Relaxed structures: amorphous As33Sb28Se23S16

A learned potential made each cell by melting and quenching, and DFT then relaxed it at 0 K.

A cell of the glass, with its volume free (As32S16Sb28Se23), relaxed in r2SCAN+rVV10:
99
Lattice="14.1981 0 0 0 14.1981 0 0 0 14.1981" pbc="T T T"
Se 1.726 7.017 0.229
Sb 4.801 8.888 0.405
As 5.219 6.209 0.562
As 8.831 10.547 0.866
As 9.905 0.125 1.124
Se 9.014 6.538 1.055
Sb 8.759 3.956 1.209
Se 2.657 3.272 1.337
Se 6.427 13.228 1.3
Sb 13.592 7.403 1.395
S 3.253 11.485 1.972
Sb 3.069 5.805 2.076
Se 6.916 9.602 2.151
Se 10.801 10.012 2.169
As 8.508 12.592 2.304
Se 11.043 3.588 2.416
Se 14.143 9.682 2.525
Sb 6.906 6.873 2.579
As 13.081 1.014 2.65
Sb 6.031 1.886 3.081
Sb 2.506 9.422 3.116
As 2.269 0.256 3.236
S 7.3 4.099 3.205
S 14.129 5.827 3.217
Sb 0.983 2.596 3.547
As 0.143 13.198 3.534
S 8.095 1.023 4.081
As 11.323 6.97 4.132
As 10.061 10.379 4.439
Se 5.517 12.595 4.463
S 4.602 8.083 4.704
As 11.771 0.936 4.754
Sb 10.376 4.49 4.764
As 9.223 8.065 4.805
Sb 0.739 7.286 5.072
Se 2.144 10.894 5.255
As 12.287 10.28 5.55
As 3.009 0.121 5.567
Sb 4.547 2.338 5.637
As 12.571 3.128 5.597
Sb 7.47 13.634 5.84
As 13.602 13.799 5.846
As 12.519 7.854 6.113
As 6.294 8 6.127
Sb 4.591 10.768 6.138
Se 6.396 5.626 6.208
As 0.996 1.435 6.253
S 0.771 5.265 6.544
Se 6.243 1.252 7.237
As 9.742 7.928 7.224
As 8.808 10.218 7.595
As 11.163 11.235 7.577
Sb 8.526 5.538 7.751
As 11.72 2.821 7.948
Se 3.956 12.293 8.237
Sb 1.451 11.548 8.34
As 11.63 5.211 8.36
As 13.976 6.102 8.399
Se 5.599 8.299 8.534
Se 1.888 8.962 8.551
As 0.836 0.822 8.658
Sb 3.946 6.282 8.651
S 9.246 14.057 8.967
Se 12.499 9.977 9.131
S 5.435 4.344 9.154
S 2.688 1.694 9.489
As 13.424 2.431 9.664
S 8.648 10.431 9.834
Sb 8.789 2.083 9.939
As 0.744 4.413 9.905
Sb 7.445 12.659 10.002
Sb 7.787 6.715 10.344
As 10.402 7.52 10.433
Se 6.362 1.387 10.794
Se 1.428 12.281 10.856
Sb 3.538 13.923 10.913
Sb 11.339 5.084 11.024
Sb 5.026 10.333 10.96
Sb 2.362 9.002 11.135
Se 3.369 6.573 11.172
Sb 11.372 10.791 11.442
Sb 5.531 3.775 11.525
Se 13.824 5.595 11.682
As 11.302 14.082 11.747
Se 7.998 4.537 11.885
S 10.082 1.744 12.129
As 13.721 0.325 12.331
S 8.21 12.584 12.333
S 10.75 8.585 12.383
Se 6.404 8.822 12.572
Se 4.576 12.007 12.943
Sb 1.794 2.882 12.997
S 13.407 10.718 12.95
S 2.998 0.769 13.152
Sb 7.743 0.447 13.674
S 13.768 2.08 13.759
As 10.961 12.72 13.828
Sb 2.332 11.107 13.931
As 13.482 12.679 14.099

A cell of the glass, with its volume free (As34S16Sb28Se23), relaxed in r2SCAN+rVV10:
101
Lattice="14.1919 0 0 0 14.1919 0 0 0 14.1919" pbc="T T T"
Se 7.801 10.675 0.185
Se 11.45 4.579 0.757
Se 2.899 13.988 0.938
Se 10.465 1.135 0.972
Sb 13.733 5.646 1.31
S 11.161 10.866 1.314
S 13.514 13.547 1.741
As 3.71 6.224 1.752
Sb 5.985 1.349 1.959
Se 6.013 5.421 1.954
Se 9.301 7.302 1.999
S 6.342 13.074 2.075
Sb 12.179 2.554 2.26
Sb 13.393 11.234 2.567
Sb 1.96 1.427 2.705
Se 13.183 7.778 2.714
Sb 6.852 7.763 2.891
As 2.646 10.892 3.128
Sb 8.612 4.01 3.189
Se 2.399 5.087 3.457
Sb 9.642 12.781 3.475
As 3.893 8.719 3.625
Sb 10.69 8.793 3.639
S 7.718 1.733 3.676
Se 4.274 1.659 3.838
Se 8.365 10.579 4.295
Se 10.78 3.174 4.392
Se 11.914 12.136 4.572
As 4.196 12.02 4.757
Se 1.205 14.153 4.781
As 0.992 10.695 4.929
S 7.082 7.093 5.255
As 2.226 8.08 5.337
As 5.316 9.839 5.344
Sb 12.449 5.823 5.367
As 3.57 5.883 5.417
As 7.941 5.028 5.616
S 10.475 7.227 5.576
Sb 0.222 2.149 5.776
As 9.355 13.825 5.935
As 6.861 14.03 5.929
Sb 5.603 3.716 6.139
As 2.597 11.502 6.612
As 1.853 4.953 6.926
Sb 8.906 11.355 6.856
S 13.882 7.243 6.987
As 3.589 9.236 7.106
As 13.381 12.988 7.129
Se 12.611 1.041 7.308
Sb 12.602 9.636 7.45
S 6.684 12.249 7.445
As 2.294 2.556 7.461
Se 11.653 4.543 7.491
As 6.593 1.676 7.616
As 8.964 2.346 7.725
Se 5.574 5.165 8.345
S 11.877 12.024 8.453
As 0.867 9.797 8.709
Sb 3.158 6.065 8.983
As 8.646 4.437 9.087
Sb 12.935 6.255 9.074
As 0.987 13.352 9.059
As 0.653 3.108 9.215
As 3.452 13.817 9.189
S 11.446 8.312 9.256
Sb 8.649 7.416 9.366
Se 9.616 0.95 9.589
Se 4.333 11.743 9.953
S 0.81 8.056 10.108
Se 6.852 8.961 10.422
Sb 7.357 14.023 10.414
As 0.356 11.455 10.486
As 0.458 1.057 10.576
As 7.214 3.283 10.704
As 10.567 4.354 10.667
As 3.94 2.781 10.827
As 2.041 4.311 10.829
S 8.671 12.02 10.779
As 2.778 0.674 11.374
As 9.867 6.561 11.639
Sb 3.178 8.399 11.707
As 6.233 5.252 11.83
Se 10.919 10.172 11.893
Sb 2.637 11.237 11.878
S 12.046 13.615 12.043
As 9.107 3.201 12.335
Sb 11.839 1.689 12.937
Sb 9.989 12.373 12.89
Se 7.316 0.372 13.041
Sb 7.107 8.536 13
As 8.289 5.435 13.22
S 13.948 6.612 13.234
Sb 4.883 3.441 13.285
S 4.818 8.831 13.723
Se 0.069 10.242 13.838
S 14.187 1.891 13.857
Sb 5.948 12.465 13.921
Sb 0.598 13.674 13.861
Se 2.866 4.882 14.04
Sb 11.886 9.036 14.005
Sb 1.547 8.087 14.063

A cell of the glass, with its volume free (As32S16Sb28Se23), relaxed in r2SCAN+rVV10:
99
Lattice="14.0812 0 0 0 14.0812 0 0 0 14.0812" pbc="T T T"
As 13.421 2.294 0.117
Sb 2.875 9.307 0.218
Sb 9.435 0.911 0.316
As 11.068 4.822 0.425
Sb 4.515 6.844 0.625
Sb 8.365 8.158 0.694
As 0.97 4.08 0.81
S 4.841 2.043 0.862
Sb 6.68 3.868 0.917
As 12.55 6.725 0.916
Se 7.661 13.185 1.092
As 11.827 12.449 1.211
Se 0.15 12.643 1.251
Se 4.909 10.365 1.57
Se 1.012 9.076 1.913
As 11.977 3.075 2.017
Se 11.323 10.176 1.983
S 3.01 5.799 2.193
Sb 8.863 5.852 2.303
Se 8.065 2.522 2.701
As 13.766 4.475 3.017
S 2.723 0.237 3.07
Sb 6.474 0.492 3.054
S 11.209 13.525 3.1
As 0.699 13.562 3.468
Sb 1.786 7.346 3.75
Sb 9.279 12.011 3.711
Se 6.771 6.081 3.925
Sb 11.101 7.644 3.86
As 2.837 3.169 4.062
Sb 4.305 10.657 4.079
As 1.295 11.305 4.348
S 6.773 10.273 4.467
As 0.47 2.604 4.567
As 12.955 10.794 4.621
As 11.623 5.113 4.682
S 3.85 8.355 4.723
S 13.183 8.609 5.024
Se 8.146 14.007 5.003
S 2.997 5.11 5.316
As 4.495 2.196 5.612
Sb 7.271 4.181 5.661
As 3.939 13.868 5.723
As 9.282 7.888 5.886
Se 9.796 11.125 6.212
As 9.704 5.465 6.272
As 1.613 0.242 6.439
As 13.187 5.759 6.473
Sb 7.246 11.332 6.666
S 12.567 13.614 6.657
As 1.592 11.873 6.753
As 0.057 3.497 6.853
As 13.215 11.479 7.027
S 6.046 5.606 7.204
As 2.126 4.759 7.354
Se 1.564 8.581 7.394
Se 10.72 2.279 7.612
As 10.924 8.265 7.706
As 3.622 2.861 7.808
Se 6.973 9.067 7.956
As 11.306 5.819 8.16
Sb 3.877 9.608 8.21
Se 4.509 13.598 8.167
Se 7.06 2.118 8.363
As 2.555 0.776 8.721
Sb 11.464 14.076 8.81
Sb 5.675 4.173 9.186
As 0.58 7.838 9.415
Sb 8.96 8.608 9.57
Sb 9.216 2.689 9.668
S 8.578 5.113 9.651
Se 4.332 7.494 9.706
S 13.54 12.06 9.831
S 9.717 10.943 9.948
Se 13.202 1.298 10.265
Sb 12.859 9.71 10.32
As 2.655 10.613 10.381
Se 6.377 12.45 10.724
S 1.549 3.913 10.788
As 2.452 8.2 11.028
Se 4.581 1.969 11.156
Sb 13.573 5.165 11.375
S 11.119 7.199 11.451
Se 2.011 14.041 11.9
Sb 9.403 5.526 12.013
Sb 4.742 10.841 12.018
Sb 8.466 11.525 11.984
Sb 13.579 13.391 11.955
Se 9.783 13.769 12.042
As 11.897 3.405 12.614
Se 7.435 7.084 12.597
Se 13.688 9.764 12.732
Sb 2.899 3.227 12.768
S 4.293 5.325 12.757
Se 7.962 2.678 13.046
Sb 5.643 0.54 13.079
As 0.449 6.211 13.663
Sb 11.184 8.678 13.715
Sb 3.353 12.779 13.747

A cell of the glass, with its volume free (As34S16Sb28Se23), relaxed in r2SCAN+rVV10:
101
Lattice="14.2967 0 0 0 14.2967 0 0 0 14.2967" pbc="T T T"
As 1.279 2.656 0.129
Sb 0.851 12.218 0.091
S 7.741 4.873 0.222
Sb 5.64 9.384 0.531
As 9.481 3.626 0.884
As 8.488 1.314 1.001
As 11.87 6.548 1.139
As 3.603 4.703 1.195
As 2.798 7.064 1.431
Se 8.373 11.727 1.454
S 4.332 11.179 1.645
As 9.858 7.977 1.727
Sb 12.868 0.606 1.797
Sb 7.491 6.703 1.858
Sb 6.026 12.903 1.938
Se 1.095 14.196 1.868
As 1.326 4.129 2.099
Se 14.11 10.561 2.467
Sb 11.418 10.842 2.752
Se 5.926 2.371 3.034
Se 13.126 7.225 3.101
Se 4.323 7.702 3.182
As 4.249 4.091 3.543
Se 13.009 2.462 3.673
S 2.367 2.807 3.651
Se 7.041 9.271 3.849
S 7.295 5.451 3.929
S 11.446 12.946 4.125
Sb 0.332 12.458 4.261
S 2.636 11.728 4.536
Sb 9.225 4.111 4.727
Sb 2.54 8.595 4.867
S 10.931 9.607 4.855
Sb 3.69 13.936 4.927
Sb 12.671 5.649 5.215
As 0.016 1.296 5.349
Sb 8.589 10.654 5.304
As 5.888 2.043 5.446
Sb 7.804 0.192 5.545
Se 1.819 6.186 5.545
S 10.272 6.151 5.605
Sb 6.455 7.798 6.041
Sb 5.831 12.397 6.114
Se 14.006 11.032 6.406
Sb 11.603 11.914 6.4
As 7.105 3.957 6.484
Se 4.266 9.146 6.739
As 12.649 0.302 6.945
As 10.989 2.062 6.997
Sb 0.022 7.369 7.043
As 0.452 2.992 7.141
As 2.433 0.215 7.23
S 8.105 9.225 7.232
Se 3.881 3.986 7.508
As 12.519 3.926 7.73
Se 8.109 0.431 8.112
Sb 4.698 1.21 8.349
As 2.815 12.341 8.327
As 7.334 2.733 8.583
S 11.97 9.144 8.64
As 14.213 1.137 8.745
As 5.248 12.802 8.675
Sb 4.136 6.12 8.808
S 6.707 6.499 8.828
Se 0.314 5.909 9.142
Sb 10.195 7.457 9.088
As 10.632 1.683 9.423
As 9.419 3.814 9.42
As 12.775 2.825 9.932
As 8.192 11.18 9.868
Se 10.457 12.203 9.944
As 13.847 11.825 9.984
Se 5.185 9.419 10.381
Sb 2.286 3.636 10.619
As 11.932 10.366 10.562
Se 3.872 1.396 10.851
As 9.001 9.078 10.855
Sb 2.82 12.837 11.021
Sb 6.795 7.535 11.087
Se 4.308 5.114 11.203
S 11.06 6.38 11.165
Se 1.155 10.711 11.35
As 8.311 3.712 11.617
Sb 13.312 7.216 11.644
As 7.735 1.251 11.686
Sb 12.866 13.746 11.668
As 7.696 12.093 12.099
Se 1.035 0.011 12.358
Sb 5.292 11.02 12.425
S 13.561 4.976 12.614
As 10.389 3.2 12.856
As 1.452 4.721 13.048
As 9.708 0.784 13.143
Sb 9.49 10.693 13.557
Se 12.615 12.291 13.834
Sb 6.266 1.859 13.877
S 3.727 8.121 13.936
S 8.986 8.296 13.949
Se 13.172 2.296 14.16
Se 12.795 8.334 14.161
S 5.197 13.926 14.186

A cell of the glass, with its volume free (As32S16Sb28Se23), relaxed in r2SCAN+rVV10:
99
Lattice="14.0691 0 0 0 14.0691 0 0 0 14.0691" pbc="T T T"
As 10.759 9.203 0.249
Sb 6.336 5.187 0.893
Se 11.881 13.928 0.908
Se 12.142 5.585 1.012
Sb 3.767 1.49 1.086
Se 3.612 9.107 1.126
As 12.554 3.187 1.262
Se 3.714 4.593 1.435
S 7.485 8.411 1.576
S 3.089 12.955 1.629
Sb 1.683 7.748 2.229
As 13.289 10.893 2.246
S 6.451 11.768 2.26
S 1.718 1.645 2.572
As 10.912 10.196 2.57
As 0.536 3.586 2.668
Sb 9.34 0.406 2.822
S 9.609 2.776 2.979
Sb 5.658 9.495 2.958
Sb 13.188 13.458 3.157
Se 6.196 2.954 3.366
Sb 4.79 13.087 3.573
Sb 11.552 7.792 3.67
S 5.096 6.713 3.784
As 9.068 6.693 3.794
Se 0.546 9.584 3.77
Sb 4.153 4.399 4.001
Se 13.294 2.941 4.63
Se 11.021 13.471 4.586
Se 7.62 0.013 4.895
As 7.999 8.614 4.868
S 4.252 11.248 5.06
S 0.527 6.319 5.261
Se 1.499 13.454 5.308
As 6.947 2.221 5.549
Sb 9.584 2.887 5.595
As 5.976 7.463 5.777
Sb 1.203 4.026 5.973
As 9.365 5.561 5.973
Se 11.722 8.903 6.103
As 6.947 5.335 6.544
Sb 2.394 7.901 6.645
Sb 1.861 11.385 6.801
Sb 13.746 0.173 7.08
Se 8.948 11.461 7.122
Se 3.468 1.901 7.157
Sb 12.864 6.519 7.233
Sb 5.43 13.166 7.175
S 3.417 5.711 7.315
Sb 9.301 8.856 7.271
As 12.032 3.161 7.669
As 6.753 10.911 7.993
S 13.874 12.032 8.142
S 8.543 3.258 8.159
As 0.114 3.994 8.427
S 3.975 8.911 8.431
As 5.464 2.594 8.494
As 0.466 8.229 8.549
Se 3.336 12.555 8.626
Se 7.002 6.337 8.741
Sb 1.517 1.591 8.894
S 6.29 0.538 9.094
Sb 4.407 6.698 9.368
Se 10.969 6.77 9.355
Sb 10.178 0.287 9.467
Sb 10.404 4.069 9.464
As 10.812 11.709 9.968
As 12.65 1.148 10.215
Se 1.216 6.695 10.26
As 6.92 11.71 10.364
Se 4.707 3.087 10.702
Sb 2.652 10.395 10.691
As 8.948 10.309 10.907
Se 12.792 9.55 11.162
Sb 4.082 0.592 11.33
Se 5.259 10.107 11.281
As 13.527 13.415 11.663
As 12.036 2.957 11.774
Sb 11.28 7.522 11.863
As 9.406 0.084 11.984
Sb 8.177 3.599 11.999
Sb 7.407 7.273 11.978
Sb 2.446 7.888 12.324
As 11.33 12.536 12.264
S 2.374 12.075 12.519
S 5.42 6.132 12.838
S 2.617 1.692 13.023
As 10.145 2.117 13.117
As 13.392 6.203 13.112
Se 5.834 13.852 13.116
As 13.927 2.764 13.341
Se 9.034 5.712 13.359
As 12.746 10.445 13.413
As 9.028 10.786 13.397
As 7.039 9.339 13.673
As 14.057 0.327 13.901
Sb 4.427 11.727 13.876
Se 6.722 2.787 14.045
As 0.332 8.327 13.95

A cell of the glass, with its volume free (As34S16Sb28Se23), relaxed in r2SCAN+rVV10:
101
Lattice="14.2095 0 0 0 14.2095 0 0 0 14.2095" pbc="T T T"
Se 10.511 7.731 0.14
Sb 1.833 5.51 0.26
Se 6.818 7.396 0.6
Sb 6.352 12.994 0.709
As 0.243 3.423 0.822
Sb 6.641 4.109 1.382
As 8.921 6.962 1.742
As 0.291 7.213 1.665
Se 3.679 8.97 1.716
Sb 12.645 5.242 1.759
Se 11.296 10.937 1.842
Se 7.527 1.654 1.912
Sb 10.037 13.235 1.896
Se 13.29 0.172 1.983
As 3.336 1.332 2.082
As 6.009 8.959 2.298
S 7.893 12.037 2.404
Sb 0.462 12.276 2.74
As 3.177 4.868 2.804
As 1.587 2.951 2.907
Se 11.118 2.736 3.421
Se 2.684 13.663 3.429
As 9.154 8.734 3.538
As 1.65 6.574 3.636
As 11.328 7.486 3.662
As 5.784 7.104 3.933
As 2.571 8.859 3.886
As 12.689 4.31 4.278
S 10.14 13.702 4.281
Se 13.052 8.924 4.38
Sb 12.401 0.509 4.451
Sb 7.476 1.705 4.611
Sb 8.83 4.922 4.626
As 6.045 13.631 4.663
S 5.428 3.048 4.827
S 13.529 12.261 4.829
As 5.389 10.627 5.009
As 7.9 7.415 5.211
As 11.146 5.857 5.478
As 4.382 8.385 5.488
Sb 0.479 6.453 6.133
As 3.436 11.757 6.134
As 4.176 14.151 6.188
Se 10.602 11.234 6.645
Sb 5.819 4.732 6.698
As 7.397 13.037 6.68
Sb 2.411 2.75 6.805
Se 13.934 2.67 6.842
Sb 13.053 10.023 6.791
S 1.261 8.572 6.862
Se 8.346 4.191 7.124
As 6.76 10.618 7.09
Se 2.556 5.326 7.291
Se 10.925 0.996 7.665
Se 0.306 13.235 7.809
S 11.685 8.175 7.864
As 4.686 11.375 8.275
As 5.576 13.733 8.275
S 5.116 3.047 8.414
Sb 8.487 0.901 8.567
Sb 11.265 12.705 8.617
As 0.002 1.33 8.801
Se 6.038 7.17 8.779
Sb 3.721 8.492 8.965
S 2.194 1.796 9.105
Sb 11.536 4.776 9.197
As 13.111 6.997 9.192
S 8.935 12.928 9.618
Se 0.274 10.122 10.003
Sb 1.438 12.449 10.01
Sb 10.436 10.073 10.402
Sb 4.17 4.1 10.493
S 2.577 6.914 10.514
S 9.155 2.474 10.731
As 13.101 3.35 10.872
Sb 6.304 6.006 11.068
As 11.782 7.841 11.1
Sb 11.384 1.31 11.156
Se 4.328 9.759 11.18
As 10.381 5.874 11.42
Se 8.169 9.272 11.373
S 13.932 13.451 11.513
Sb 6.691 11.481 11.61
As 5.619 2.502 12.2
As 0.026 6.062 12.272
As 0.867 9.696 12.301
Se 4.486 0.395 12.432
Sb 4.085 7.441 12.397
S 11.203 11.094 12.507
As 12.238 4.718 12.772
As 13.271 8.164 13.074
Se 8.229 13.169 13.1
Sb 8.531 2.039 13.256
Sb 14.015 11.951 13.446
Se 11.097 1.683 13.708
Sb 2.27 0.827 13.816
S 5.763 10.844 13.788
S 8.325 4.475 13.862
S 4.762 3.644 13.959
Se 2.351 12.481 14.025
Sb 9.593 10.21 14.192
